Relaxed structures from a DFT study of In on Al's site at the intrinsic stacking fault on (111) in AlP (F-43m)

They can include metastable forms, forms that only their symmetry keeps from distorting, and reference structures, such as a clean host or a free molecule. Many lattices were held, and may come from another functional. Learned potentials proposed many of the starting structures, and made any amorphous part.

A periodic cell with the fault and a point defect at one site (95 Al, 1 In and 96 P atoms), relaxed in r2SCAN:
192
Lattice="11.6084 -6.7021 0 0 13.4042 0 0 0 25.2968" pbc="T T T"
P 5.803 -3.351 2.353
P 9.675 -3.352 2.358
P 0 0 2.357
P 3.869 0 2.357
P 7.738 0 2.353
P 1.935 3.35 2.357
P 5.803 3.35 2.357
P 9.674 3.351 2.353
P 0 6.701 2.353
P 3.87 6.701 2.353
P 7.74 6.702 2.353
P 1.935 10.054 2.357
Al 7.738 -4.468 3.141
Al 1.935 -1.116 3.146
Al 5.804 -1.117 3.143
Al 9.672 -1.117 3.141
Al 0.001 2.233 3.147
Al 3.868 2.233 3.146
Al 7.74 2.235 3.14
Al 1.935 5.585 3.143
Al 5.805 5.585 3.141
Al 9.673 5.585 3.143
Al 0 8.935 3.141
Al 3.869 8.935 3.141
P 7.736 -4.465 5.509
P 1.935 -1.115 5.517
P 5.803 -1.116 5.512
P 9.67 -1.116 5.509
P 0.001 2.233 5.517
P 3.868 2.233 5.516
P 7.742 2.237 5.508
P 1.935 5.583 5.512
P 5.808 5.586 5.509
P 9.675 5.586 5.512
P 0.001 8.932 5.509
P 3.868 8.932 5.509
Al 9.669 -5.583 6.295
Al 7.737 -2.233 6.301
Al 11.604 -2.231 6.296
Al 1.935 1.117 6.314
Al 5.809 1.12 6.295
Al 9.673 1.117 6.298
Al 3.874 4.47 6.295
Al 7.74 4.469 6.301
Al 1.935 7.817 6.301
Al 5.804 7.819 6.299
Al 0 11.165 6.295
Al 3.869 11.164 6.295
P 9.665 -5.58 8.661
P 7.738 -2.233 8.671
P 11.599 -2.229 8.662
P 1.935 1.117 8.69
P 5.813 1.122 8.661
P 9.674 1.117 8.666
P 3.878 4.474 8.661
P 7.74 4.469 8.671
P 1.935 7.817 8.671
P 5.805 7.819 8.667
P 0 11.159 8.661
P 3.869 11.16 8.661
Al 3.887 -0.01 9.442
Al 1.935 3.372 9.443
Al 11.591 6.691 9.442
Al 9.672 -3.35 9.467
Al 7.742 0.001 9.465
Al 11.606 0.003 9.465
Al 9.672 3.348 9.465
Al 5.806 3.352 9.466
Al 3.872 6.705 9.465
Al 7.736 6.703 9.465
Al 1.935 10.051 9.467
Al 5.806 10.05 9.465
P 9.678 -3.354 11.846
P 3.987 -0.068 11.8
P 7.761 -0.007 11.842
P 11.605 0.021 11.842
P 5.799 3.348 11.845
P 9.656 3.336 11.842
P 1.935 3.487 11.801
P 11.49 6.635 11.801
P 3.874 6.725 11.843
P 7.717 6.695 11.843
P 5.821 10.039 11.843
P 1.935 10.059 11.845
Al 7.745 -2.237 12.64
Al 11.594 -2.203 12.642
Al 5.839 1.113 12.641
Al 9.674 1.117 12.645
Al 11.588 4.44 12.641
Al 3.884 4.501 12.641
Al 7.733 4.465 12.64
Al 1.935 7.826 12.639
Al 5.804 7.82 12.645
Al 9.638 7.816 12.642
Al 3.89 11.142 12.641
In 1.935 1.116 12.655
P 3.871 -2.234 15.02
P 7.74 -2.234 15.018
P 5.805 1.116 15.019
P 9.674 1.117 15.022
P 0.001 4.469 15.02
P 3.869 4.47 15.019
P 7.739 4.468 15.017
P 11.607 4.468 15.02
P 1.935 7.82 15.017
P 5.804 7.82 15.022
P 9.673 7.818 15.02
P 1.934 1.117 15.172
Al 5.806 -3.35 15.809
Al 9.674 -3.351 15.807
Al 3.889 -0.011 15.842
Al 7.74 0 15.809
Al 1.936 3.374 15.842
Al 5.804 3.351 15.807
Al 9.672 3.351 15.809
Al 0.001 6.703 15.809
Al 3.869 6.703 15.809
Al 7.738 6.701 15.809
Al 11.589 6.69 15.842
Al 1.935 10.053 15.807
P 5.807 -3.35 18.179
P 9.675 -3.352 18.177
P 3.881 -0.007 18.205
P 7.741 -0.002 18.179
P 1.935 3.364 18.205
P 5.804 3.351 18.177
P 9.672 3.351 18.179
P 0.002 6.704 18.179
P 3.869 6.705 18.179
P 7.738 6.7 18.179
P 11.597 6.695 18.205
P 1.935 10.054 18.177
Al 7.74 -4.47 18.966
Al 11.607 -4.467 18.974
Al 5.814 -1.122 18.983
Al 9.677 -1.117 18.966
Al 3.872 2.235 18.974
Al 7.738 2.232 18.966
Al 1.936 5.596 18.982
Al 5.802 5.585 18.966
Al 9.664 5.579 18.982
Al 0 8.938 18.966
Al 3.871 8.939 18.966
Al 1.935 12.285 18.974
P 7.741 -4.469 21.336
P 1.935 -1.118 21.342
P 5.809 -1.12 21.348
P 9.675 -1.118 21.336
P -0.001 2.235 21.343
P 3.87 2.234 21.342
P 7.739 2.233 21.336
P 1.935 5.591 21.348
P 5.803 5.585 21.336
P 9.669 5.582 21.348
P 0 8.937 21.336
P 3.87 8.938 21.336
Al 9.673 -5.586 22.128
Al 3.87 -2.234 22.128
Al 7.744 -2.237 22.129
Al 1.935 1.117 22.127
Al 5.806 1.117 22.128
Al 9.674 1.117 22.123
Al 0 4.469 22.128
Al 3.87 4.469 22.128
Al 7.734 4.465 22.129
Al 1.935 7.825 22.129
Al 5.804 7.82 22.123
Al -0.001 11.169 22.128
P 9.673 -5.586 24.497
P 3.87 -2.234 24.497
P 7.742 -2.236 24.497
P 1.935 1.117 24.496
P 5.804 1.116 24.496
P 9.674 1.116 24.492
P 0 4.468 24.497
P 3.869 4.468 24.497
P 7.737 4.466 24.497
P 1.935 7.822 24.497
P 5.804 7.819 24.492
P 0 11.17 24.496
Al 5.805 -3.352 25.282
Al 9.675 -3.352 25.286
Al 0 0 25.284
Al 3.87 0 25.284
Al 7.74 -0.001 25.282
Al 5.803 3.35 25.285
Al 1.935 3.351 25.284
Al 9.673 3.35 25.281
Al 0 6.703 25.282
Al 3.87 6.703 25.282
Al 7.738 6.702 25.282
Al 1.935 10.055 25.286

A periodic cell with the fault and a point defect at one site (95 Al, 1 In and 96 P atoms), relaxed in r2SCAN:
192
Lattice="11.6084 -6.7021 0 0 13.4042 0 0 0 25.2968" pbc="T T T"
P 5.798 -3.347 2.348
P 5.811 3.355 2.349
P 0 6.694 2.349
P 9.674 -3.352 2.352
P 0.001 0 2.355
P 3.869 0.001 2.353
P 7.739 0 2.356
P 1.935 3.35 2.353
P 9.675 3.351 2.352
P 3.87 6.702 2.356
P 7.74 6.703 2.352
P 1.934 10.053 2.353
Al 7.732 -4.464 3.13
Al 1.935 -1.117 3.143
Al 5.803 -1.115 3.143
Al 9.673 -1.12 3.143
Al 0 2.234 3.143
Al 3.878 2.238 3.131
Al 7.742 2.235 3.143
Al 1.936 5.582 3.143
Al 5.807 5.587 3.143
Al 9.674 5.585 3.143
Al 0 8.927 3.131
Al 3.868 8.937 3.143
P 7.723 -4.458 5.494
P 1.935 -1.117 5.514
P 5.801 -1.114 5.513
P 9.673 -1.122 5.513
P 0.001 2.233 5.514
P 3.886 2.243 5.495
P 7.744 2.236 5.513
P 1.936 5.58 5.514
P 5.808 5.588 5.513
P 9.675 5.585 5.514
P 0.001 8.917 5.495
P 3.865 8.938 5.513
Al 9.655 -5.574 6.275
Al 3.869 -2.233 6.305
Al 7.734 -2.231 6.3
Al 1.954 1.128 6.275
Al 5.81 1.12 6.301
Al 9.674 1.112 6.301
Al 0 4.466 6.305
Al 3.875 4.471 6.301
Al 7.741 4.469 6.305
Al 1.935 7.813 6.301
Al 5.8 7.822 6.3
Al 0 11.148 6.276
P 9.557 -5.517 8.626
P 2.054 1.185 8.627
P 0 11.033 8.627
P 3.865 -2.232 8.677
P 7.721 -2.22 8.671
P 5.826 1.126 8.671
P 9.671 1.094 8.671
P 0 4.462 8.677
P 3.888 4.482 8.671
P 7.744 4.471 8.676
P 1.938 7.796 8.671
P 5.784 7.828 8.671
Al 5.798 -3.348 9.472
Al 9.653 -3.323 9.471
In 0.001 0 9.471
Al 3.905 0.004 9.471
Al 7.739 0 9.472
Al 9.66 3.319 9.471
Al 1.956 3.379 9.471
Al 5.811 3.355 9.472
Al 0 6.695 9.472
Al 3.87 6.702 9.472
Al 7.705 6.706 9.471
Al 1.949 10.02 9.471
P 5.805 -3.351 11.85
P 9.674 -3.352 11.849
P 3.87 0 11.849
P 7.739 0 11.849
P 1.935 3.35 11.85
P 5.804 3.351 11.85
P 9.674 3.351 11.849
P 0 6.702 11.85
P 3.87 6.702 11.849
P 7.739 6.702 11.849
P 1.935 10.053 11.849
P 0 -0.001 11.991
Al 3.87 -2.235 12.645
Al 7.74 -2.233 12.644
Al 5.805 1.116 12.644
Al 9.673 1.117 12.644
Al 0 4.468 12.645
Al 3.869 4.469 12.644
Al 7.739 4.468 12.645
Al 1.936 7.819 12.644
Al 5.804 7.818 12.644
Al 9.657 -5.575 12.676
Al 1.952 1.127 12.676
Al 0 11.149 12.676
P 9.664 -5.58 15.046
P 3.868 -2.233 15.023
P 7.738 -2.233 15.021
P 1.945 1.122 15.046
P 5.806 1.117 15.021
P 9.674 1.116 15.021
P 0 4.466 15.023
P 3.87 4.469 15.021
P 7.741 4.469 15.023
P 1.935 7.818 15.021
P 5.803 7.819 15.021
P 0 11.159 15.046
Al 5.804 -3.351 15.808
Al 9.671 -3.345 15.819
Al 0 0 15.81
Al 3.876 -0.001 15.819
Al 7.739 0 15.808
Al 9.67 3.346 15.819
Al 1.937 3.357 15.819
Al 5.805 3.351 15.808
Al 0 6.701 15.808
Al 3.87 6.702 15.808
Al 7.733 6.701 15.818
Al 1.94 10.048 15.819
P 5.805 -3.351 18.178
P 9.674 -3.348 18.185
P 0 0 18.179
P 3.873 -0.002 18.185
P 7.739 0 18.178
P 9.672 3.349 18.185
P 1.935 3.354 18.185
P 5.804 3.35 18.178
P 0 6.702 18.178
P 3.87 6.702 18.178
P 7.736 6.701 18.185
P 1.938 10.051 18.185
Al 7.739 -4.468 18.968
Al 1.935 -1.117 18.968
Al 5.807 -1.119 18.969
Al 9.674 -1.114 18.969
Al 0 2.234 18.968
Al 3.87 2.234 18.968
Al 7.737 2.232 18.969
Al 1.935 5.588 18.969
Al 5.802 5.583 18.969
Al 9.674 5.585 18.967
Al 0 8.935 18.968
Al 3.872 8.935 18.969
P 7.739 -4.468 21.337
P 1.935 -1.117 21.336
P 5.806 -1.117 21.338
P 9.674 -1.116 21.338
P 0 2.234 21.336
P 3.87 2.234 21.337
P 7.738 2.233 21.337
P 1.935 5.586 21.338
P 5.803 5.585 21.337
P 9.674 5.585 21.336
P 0 8.936 21.337
P 3.871 8.935 21.337
Al 9.674 -5.585 22.124
Al 3.87 -2.234 22.122
Al 7.74 -2.234 22.125
Al 1.935 1.117 22.124
Al 5.804 1.117 22.125
Al 9.674 1.117 22.125
Al 0 4.468 22.122
Al 3.869 4.468 22.125
Al 7.739 4.468 22.122
Al 1.935 7.819 22.126
Al 5.805 7.819 22.125
Al 0 11.17 22.124
P 9.674 -5.585 24.493
P 3.868 -2.233 24.49
P 7.739 -2.234 24.494
P 1.935 1.117 24.493
P 5.805 1.117 24.494
P 9.674 1.117 24.494
P 0 4.466 24.491
P 3.87 4.468 24.494
P 7.741 4.469 24.49
P 1.935 7.819 24.494
P 5.804 7.819 24.494
P 0.001 11.17 24.493
Al 9.674 -3.351 25.28
Al 5.802 -3.35 25.278
Al 0 0 25.282
Al 3.869 0 25.28
Al 7.739 0 25.283
Al 1.935 3.351 25.28
Al 5.807 3.353 25.278
Al 9.674 3.351 25.28
Al 0 6.699 25.278
Al 3.87 6.702 25.283
Al 7.74 6.702 25.28
Al 1.935 10.054 25.28

A periodic cell with the fault and a point defect at one site (95 Al, 1 In and 96 P atoms), relaxed in r2SCAN:
192
Lattice="11.6084 -6.7021 0 0 13.4042 0 0 0 25.2968" pbc="T T T"
P 5.805 -3.351 2.361
P 9.673 -3.35 2.36
P -0.001 0.001 2.358
P 3.869 0.001 2.36
P 7.738 0.001 2.355
P 1.934 3.352 2.36
P 5.801 3.351 2.361
P 9.673 3.352 2.36
P -0.001 6.705 2.361
P 3.869 6.703 2.355
P 7.738 6.703 2.36
P 1.934 10.054 2.36
Al 7.739 -4.468 3.149
Al 1.934 -1.116 3.147
Al 5.804 -1.116 3.145
Al 9.672 -1.116 3.145
Al -0.001 2.235 3.146
Al 3.867 2.234 3.149
Al 7.738 2.234 3.145
Al 1.934 5.587 3.144
Al 5.803 5.586 3.145
Al 9.673 5.586 3.147
Al -0.001 8.939 3.149
Al 3.869 8.937 3.145
P 7.739 -4.467 5.518
P 11.607 -4.467 5.516
P 1.933 -1.115 5.516
P 5.803 -1.115 5.513
P 9.671 -1.116 5.513
P 3.867 2.235 5.518
P 7.738 2.235 5.513
P 11.607 2.237 5.517
P 1.934 5.587 5.513
P 5.803 5.588 5.513
P 9.672 5.587 5.516
P 3.867 8.937 5.513
Al 9.674 -5.584 6.307
Al 3.869 -2.233 6.299
Al 7.737 -2.232 6.302
Al 1.932 1.118 6.306
Al 5.804 1.119 6.301
Al 9.673 1.117 6.301
Al -0.001 4.471 6.299
Al 3.869 4.47 6.301
Al 7.737 4.469 6.299
Al 11.607 4.471 6.306
Al 1.933 7.82 6.301
Al 5.802 7.822 6.301
P 9.674 -5.584 8.676
P 3.87 -2.234 8.666
P 7.736 -2.232 8.669
P 1.933 1.118 8.677
P 5.806 1.12 8.669
P 9.673 1.116 8.669
P -0.001 4.471 8.666
P 3.871 4.471 8.669
P 7.737 4.468 8.667
P 1.934 7.818 8.669
P 5.801 7.822 8.669
P -0.001 11.173 8.676
Al 5.803 -3.35 9.466
Al 9.673 -3.345 9.46
Al -0.001 0.001 9.479
Al 3.873 0 9.46
Al 7.738 0.001 9.465
Al 9.669 3.349 9.46
Al 1.935 3.358 9.459
Al 5.804 3.352 9.466
Al -0.001 6.703 9.466
Al 3.869 6.704 9.465
Al 7.734 6.702 9.46
Al 1.938 10.052 9.46
P 5.805 -3.352 11.843
P 9.673 -3.339 11.832
P 3.879 -0.004 11.832
P 7.739 0 11.84
P 9.665 3.344 11.832
P 1.936 3.362 11.832
P 5.804 3.35 11.843
P 0 6.704 11.843
P 3.87 6.702 11.84
P 7.729 6.697 11.832
P 1.944 10.047 11.832
P 0.001 0 11.862
Al 9.655 -5.574 12.611
Al 3.871 -2.234 12.635
Al 7.737 -2.231 12.637
Al 1.954 1.128 12.612
Al 5.808 1.117 12.637
Al 9.672 1.114 12.637
Al 0.001 4.47 12.635
Al 3.872 4.471 12.637
Al 7.738 4.467 12.635
Al 1.937 7.816 12.637
Al 5.801 7.819 12.636
Al 0 11.148 12.611
P 9.557 -5.518 14.97
P 3.866 -2.232 15.014
P 7.724 -2.221 15.014
P 5.827 1.122 15.014
P 9.671 1.094 15.014
P 2.051 1.182 14.971
P 0.002 4.462 15.014
P 3.887 4.482 15.014
P 7.745 4.469 15.014
P 1.941 7.796 15.014
P 5.785 7.825 15.014
P 0.001 11.034 14.97
Al 5.8 -3.349 15.804
Al 9.657 -3.323 15.805
Al 3.904 0.001 15.805
Al 7.741 -0.002 15.81
Al 9.659 3.319 15.805
Al 1.955 3.378 15.805
Al 5.811 3.352 15.804
Al 0.002 6.695 15.804
Al 3.872 6.701 15.81
Al 7.706 6.702 15.805
In 11.607 6.7 15.817
Al 1.952 10.022 15.805
P 5.805 -3.353 18.175
P 9.677 -3.352 18.177
P 3.872 -0.003 18.177
P 7.741 -0.003 18.18
P 1.936 3.35 18.177
P 5.808 3.35 18.175
P 9.675 3.349 18.177
P 0.002 6.699 18.175
P 3.872 6.7 18.18
P 7.741 6.699 18.177
P 1.938 10.051 18.177
P 0.003 -0.002 18.332
Al 7.741 -4.47 18.965
Al 1.956 -1.13 19.002
Al 5.806 -1.12 18.969
Al 9.676 -1.118 18.969
Al 3.873 2.233 18.965
Al 7.741 2.231 18.969
Al 0.002 2.254 19.002
Al 1.937 5.584 18.969
Al 5.806 5.583 18.969
Al 9.657 5.572 19.002
Al 0.002 8.933 18.965
Al 3.872 8.934 18.969
P 7.741 -4.47 21.336
P 5.807 -1.121 21.339
P 9.677 -1.118 21.339
P 3.871 2.232 21.335
P 7.739 2.232 21.339
P 1.936 5.585 21.339
P 5.806 5.582 21.339
P 0.002 8.935 21.336
P 3.873 8.935 21.339
P 1.948 -1.125 21.365
P 0.002 2.246 21.366
P 9.664 5.576 21.366
Al 9.674 -5.585 22.133
Al 3.881 -2.241 22.143
Al 7.743 -2.236 22.126
Al 1.939 1.117 22.133
Al 5.805 1.114 22.126
Al 9.675 1.117 22.126
Al 0.002 4.477 22.143
Al 3.87 4.466 22.126
Al 7.732 4.461 22.143
Al 1.937 7.819 22.126
Al 5.807 7.816 22.126
Al 0.002 11.166 22.133
P 9.673 -5.585 24.501
P 3.875 -2.237 24.509
P 7.741 -2.235 24.496
P 1.937 1.118 24.502
P 5.804 1.116 24.496
P 9.674 1.117 24.496
P 0.001 4.473 24.509
P 3.869 4.467 24.496
P 7.735 4.465 24.509
P 1.936 7.82 24.496
P 5.806 7.818 24.496
P 0 11.168 24.502
Al 5.809 -3.354 25.29
Al 9.674 -3.351 25.288
Al 0.001 0 25.286
Al 3.871 0 25.288
Al 7.739 -0.001 25.283
Al 5.8 3.348 25.29
Al 9.674 3.35 25.288
Al 1.936 3.352 25.288
Al 0.001 6.707 25.29
Al 3.87 6.702 25.283
Al 7.739 6.701 25.288
Al 1.936 10.052 25.288

A periodic cell with the fault and a point defect at one site (95 Al, 1 In and 96 P atoms), relaxed in r2SCAN:
192
Lattice="11.6084 -6.7021 0 0 13.4042 0 0 0 25.2968" pbc="T T T"
P 9.657 -3.341 2.335
P 5.82 3.361 2.335
P 1.934 10.035 2.335
P 5.799 -3.349 2.354
P 0 0.001 2.356
P 3.868 0.001 2.355
P 7.735 0.003 2.354
P 1.934 3.351 2.356
P 9.677 3.353 2.354
P -0.001 6.698 2.354
P 3.87 6.698 2.354
P 7.742 6.705 2.354
Al 7.733 -4.465 3.141
Al 11.588 -4.456 3.117
Al 5.802 -1.116 3.145
Al 9.669 -1.114 3.141
Al 3.889 2.246 3.116
Al 7.743 2.237 3.141
Al 1.935 5.584 3.146
Al 5.809 5.588 3.141
Al 9.674 5.586 3.146
Al -0.001 8.931 3.142
Al 3.869 8.931 3.141
Al 1.934 12.265 3.116
P 11.491 -4.399 5.469
P 5.799 -1.115 5.516
P 9.656 -1.104 5.512
P 7.759 2.242 5.512
P 11.605 2.212 5.513
P 3.988 2.302 5.468
P 1.935 5.581 5.517
P 5.821 5.599 5.512
P 9.677 5.587 5.517
P 3.872 8.915 5.512
P 7.718 8.945 5.512
P 1.934 12.152 5.468
Al 7.733 -2.231 6.307
Al 11.589 -2.204 6.307
In 1.935 1.118 6.306
Al 5.839 1.119 6.306
Al 9.674 1.117 6.307
Al 11.592 4.437 6.306
Al 3.889 4.497 6.306
Al 7.744 4.471 6.307
Al 1.935 7.813 6.307
Al 5.804 7.819 6.307
Al 9.638 7.821 6.306
Al 3.884 11.139 6.306
P 9.674 -5.585 8.678
P 3.869 -2.234 8.677
P 7.739 -2.234 8.677
P 5.804 1.117 8.677
P 9.674 1.117 8.677
P 0.001 4.468 8.678
P 3.87 4.468 8.678
P 7.74 4.468 8.677
P 1.935 7.819 8.677
P 5.805 7.819 8.677
P 0 11.17 8.677
P 1.935 1.118 8.822
Al 5.804 -3.351 9.473
Al 9.674 -3.35 9.474
Al 3.887 -0.01 9.506
Al 7.74 0 9.473
Al 1.936 3.372 9.506
Al 5.805 3.351 9.473
Al 9.674 3.35 9.473
Al 0 6.702 9.473
Al 3.871 6.702 9.473
Al 7.739 6.703 9.473
Al 11.591 6.692 9.506
Al 1.935 10.053 9.473
P 5.806 -3.351 11.85
P 7.74 -0.001 11.85
P 9.673 3.35 11.85
P 0.001 6.703 11.85
P 3.87 6.704 11.85
P 7.739 6.702 11.85
P 9.676 -3.352 11.851
P 3.88 -0.006 11.876
P 1.936 3.363 11.876
P 5.804 3.35 11.851
P 11.599 6.696 11.875
P 1.935 10.055 11.851
Al 7.74 -2.235 12.643
Al 1.935 1.117 12.645
Al 9.674 1.117 12.642
Al 7.739 4.468 12.643
Al 1.935 7.82 12.643
Al 5.805 7.819 12.642
Al 11.604 -2.229 12.654
Al 5.812 1.119 12.654
Al 3.875 4.474 12.654
Al 11.607 4.461 12.654
Al 9.667 7.821 12.654
Al 3.872 11.163 12.654
P 9.672 -5.583 15.028
P 7.739 -2.233 15.02
P 11.606 -2.233 15.028
P 1.935 1.117 15.022
P 5.807 1.119 15.027
P 9.674 1.117 15.019
P 3.873 4.47 15.028
P 7.741 4.469 15.02
P 1.935 7.819 15.02
P 5.805 7.819 15.019
P 0.001 11.167 15.027
P 3.87 11.167 15.027
Al 5.806 -3.352 15.809
Al 9.672 -3.349 15.813
Al 0.001 0 15.807
Al 3.87 0 15.807
Al 7.741 0 15.809
Al 9.673 3.35 15.809
Al 1.936 3.352 15.808
Al 5.808 3.353 15.812
Al 0 6.704 15.809
Al 3.871 6.704 15.809
Al 7.738 6.702 15.809
Al 1.935 10.05 15.812
P 5.805 -3.351 18.177
P 9.673 -3.35 18.18
P 0.001 0.001 18.176
P 3.869 0.001 18.176
P 7.74 0 18.177
P 1.935 3.351 18.176
P 5.805 3.352 18.18
P 9.673 3.351 18.177
P 0 6.704 18.177
P 3.87 6.704 18.177
P 7.738 6.702 18.177
P 1.935 10.053 18.18
Al 7.739 -4.468 18.967
Al 1.935 -1.116 18.965
Al 5.804 -1.116 18.962
Al 9.674 -1.116 18.967
Al 0.001 2.234 18.965
Al 3.87 2.234 18.965
Al 7.74 2.234 18.966
Al 1.935 5.585 18.962
Al 5.804 5.586 18.966
Al 9.674 5.586 18.962
Al 0 8.937 18.966
Al 3.871 8.937 18.966
P 7.739 -4.468 21.335
P 1.935 -1.116 21.334
P 5.803 -1.115 21.33
P 9.674 -1.116 21.335
P 0.001 2.235 21.334
P 3.869 2.234 21.334
P 7.74 2.234 21.335
P 1.935 5.583 21.331
P 5.804 5.587 21.335
P 9.676 5.587 21.331
P 0 8.937 21.335
P 3.87 8.936 21.335
Al 9.674 -5.585 22.122
Al 3.87 -2.233 22.121
Al 7.736 -2.232 22.118
Al 1.935 1.118 22.124
Al 5.804 1.118 22.121
Al 9.674 1.118 22.125
Al 0 4.469 22.122
Al 3.869 4.468 22.121
Al 7.742 4.47 22.118
Al 1.935 7.817 22.118
Al 5.804 7.82 22.124
Al 0 11.172 22.121
P 9.674 -5.583 24.491
P 3.868 -2.233 24.49
P 7.732 -2.229 24.486
P 1.934 1.118 24.494
P 5.803 1.118 24.49
P 9.674 1.118 24.494
P -0.001 4.468 24.491
P 3.87 4.468 24.49
P 7.746 4.473 24.486
P 1.935 7.812 24.486
P 5.804 7.82 24.494
P 0.001 11.171 24.49
Al 5.801 -3.35 25.28
Al 9.666 -3.346 25.268
Al -0.001 0.001 25.282
Al 3.869 0.001 25.281
Al 7.737 0.002 25.28
Al 1.935 3.352 25.282
Al 5.812 3.356 25.268
Al 9.676 3.352 25.281
Al -0.001 6.7 25.281
Al 3.87 6.7 25.28
Al 7.741 6.705 25.28
Al 1.934 10.045 25.268

A periodic cell with the fault and a point defect at one site (95 Al, 1 In and 96 P atoms), relaxed in r2SCAN:
192
Lattice="11.6084 -6.7021 0 0 13.4042 0 0 0 25.2968" pbc="T T T"
Al 3.888 -0.011 0.024
Al 1.935 3.372 0.024
Al 11.59 6.692 0.023
P 5.807 -3.351 2.361
P 9.675 -3.351 2.358
P 3.881 -0.007 2.387
P 7.741 -0.002 2.361
P 1.935 3.364 2.388
P 5.804 3.351 2.358
P 9.672 3.351 2.361
P 0.002 6.704 2.361
P 3.869 6.704 2.361
P 7.738 6.701 2.361
P 11.598 6.696 2.387
P 1.935 10.054 2.358
Al 7.741 -4.469 3.148
Al 9.676 -1.117 3.148
Al 7.738 2.233 3.148
Al 5.803 5.585 3.148
Al 0 8.938 3.148
Al 3.871 8.938 3.148
Al 11.606 -4.467 3.156
Al 5.814 -1.122 3.164
Al 3.872 2.235 3.156
Al 1.935 5.596 3.164
Al 9.665 5.58 3.163
Al 1.935 12.285 3.156
P 7.74 -4.469 5.518
P 1.935 -1.118 5.524
P 5.81 -1.12 5.53
P 9.675 -1.117 5.518
P -0.001 2.235 5.524
P 3.871 2.235 5.524
P 7.739 2.233 5.518
P 1.935 5.591 5.53
P 5.804 5.585 5.518
P 9.669 5.582 5.529
P 0 8.937 5.518
P 3.87 8.937 5.518
Al 9.673 -5.585 6.31
Al 3.871 -2.235 6.31
Al 7.744 -2.236 6.311
Al 1.935 1.117 6.309
Al 5.806 1.117 6.31
Al 9.674 1.117 6.306
Al 0 4.47 6.31
Al 3.87 4.469 6.31
Al 7.735 4.466 6.311
Al 1.935 7.824 6.311
Al 5.805 7.82 6.306
Al 0 11.17 6.31
P 9.674 -5.585 8.678
P 3.87 -2.234 8.678
P 7.741 -2.235 8.679
P 1.935 1.117 8.678
P 5.805 1.117 8.678
P 9.674 1.117 8.674
P 0 4.468 8.678
P 3.87 4.469 8.678
P 7.738 4.467 8.678
P 1.935 7.821 8.679
P 5.805 7.819 8.674
P 0 11.17 8.678
Al 5.805 -3.351 9.47
Al 9.675 -3.351 9.473
Al 0 0 9.471
Al 3.87 0 9.471
Al 7.74 0 9.47
Al 1.935 3.351 9.471
Al 5.804 3.351 9.472
Al 9.674 3.35 9.47
Al 0 6.703 9.47
Al 3.871 6.703 9.47
Al 7.739 6.702 9.469
Al 1.935 10.054 9.473
P 9.673 -3.351 11.847
P 0.001 0 11.846
P 3.869 0 11.846
P 7.739 0.002 11.845
P 9.675 3.35 11.845
P 1.935 3.351 11.846
P 5.805 3.352 11.847
P -0.001 6.701 11.845
P 3.872 6.702 11.845
P 7.739 6.704 11.844
P 1.935 10.052 11.847
P 5.803 10.052 11.845
Al 9.674 -5.585 12.638
Al 3.87 -2.234 12.638
Al 7.737 -2.232 12.634
Al 1.935 1.117 12.64
Al 5.804 1.117 12.638
Al 9.674 1.117 12.64
Al 0 4.468 12.638
Al 3.87 4.468 12.638
Al 7.742 4.47 12.634
Al 1.935 7.816 12.634
Al 5.805 7.819 12.639
Al 0 11.17 12.638
P 9.675 -5.584 15.013
P 3.869 -2.234 15.013
P 7.732 -2.23 15.008
P 1.935 1.117 15.016
P 5.804 1.118 15.013
P 9.674 1.117 15.016
P 0 4.467 15.013
P 3.87 4.467 15.013
P 7.747 4.472 15.008
P 1.935 7.811 15.008
P 5.805 7.819 15.016
P 0.002 11.17 15.013
Al 5.802 -3.35 15.801
Al 9.666 -3.347 15.789
Al 0 0 15.802
Al 3.87 0 15.802
Al 7.738 0.002 15.801
Al 1.935 3.351 15.803
Al 5.813 3.356 15.788
Al 9.677 3.352 15.801
Al 0 6.7 15.801
Al 3.871 6.699 15.801
Al 7.741 6.704 15.801
Al 1.935 10.043 15.789
P 5.801 -3.349 18.171
P 9.658 -3.342 18.153
P 0.002 0 18.173
P 3.868 0 18.173
P 7.736 0.003 18.171
P 1.935 3.349 18.173
P 5.821 3.36 18.152
P 9.678 3.352 18.171
P 0 6.698 18.171
P 3.871 6.697 18.171
P 7.743 6.705 18.171
P 1.936 10.034 18.153
Al 11.589 -4.457 18.935
Al 3.89 2.245 18.935
Al 1.935 12.264 18.935
Al 7.735 -4.466 18.959
Al 5.803 -1.116 18.962
Al 9.67 -1.114 18.959
Al 7.744 2.237 18.959
Al 1.935 5.583 18.963
Al 5.81 5.587 18.959
Al 9.675 5.586 18.962
Al 0.001 8.931 18.959
Al 3.871 8.931 18.959
P 11.491 -4.401 21.288
P 5.801 -1.115 21.334
P 9.657 -1.103 21.33
P 7.76 2.242 21.33
P 11.606 2.212 21.33
P 3.988 2.301 21.287
P 1.935 5.58 21.334
P 5.822 5.6 21.33
P 9.677 5.587 21.334
P 3.873 8.915 21.33
P 7.719 8.945 21.33
P 1.935 12.151 21.287
Al 7.734 -2.231 22.124
Al 11.589 -2.205 22.124
In 1.936 1.117 22.129
Al 5.84 1.119 22.124
Al 9.674 1.117 22.126
Al 11.593 4.437 22.124
Al 3.889 4.497 22.124
Al 7.744 4.471 22.124
Al 1.935 7.812 22.124
Al 5.805 7.82 22.126
Al 9.639 7.821 22.124
Al 3.885 11.139 22.124
P 9.674 -5.586 24.496
P 3.871 -2.234 24.496
P 7.739 -2.233 24.495
P 5.805 1.116 24.496
P 9.674 1.117 24.498
P 0.001 4.469 24.496
P 3.869 4.469 24.496
P 7.74 4.468 24.495
P 1.936 7.819 24.495
P 5.805 7.819 24.498
P -0.001 11.17 24.496
P 1.935 1.116 24.645
Al 5.805 -3.351 25.287
Al 9.674 -3.351 25.285
Al 7.74 0 25.287
Al 5.805 3.351 25.284
Al 9.673 3.351 25.287
Al 0.001 6.703 25.287
Al 3.87 6.703 25.287
Al 7.739 6.702 25.287
Al 1.935 10.053 25.285
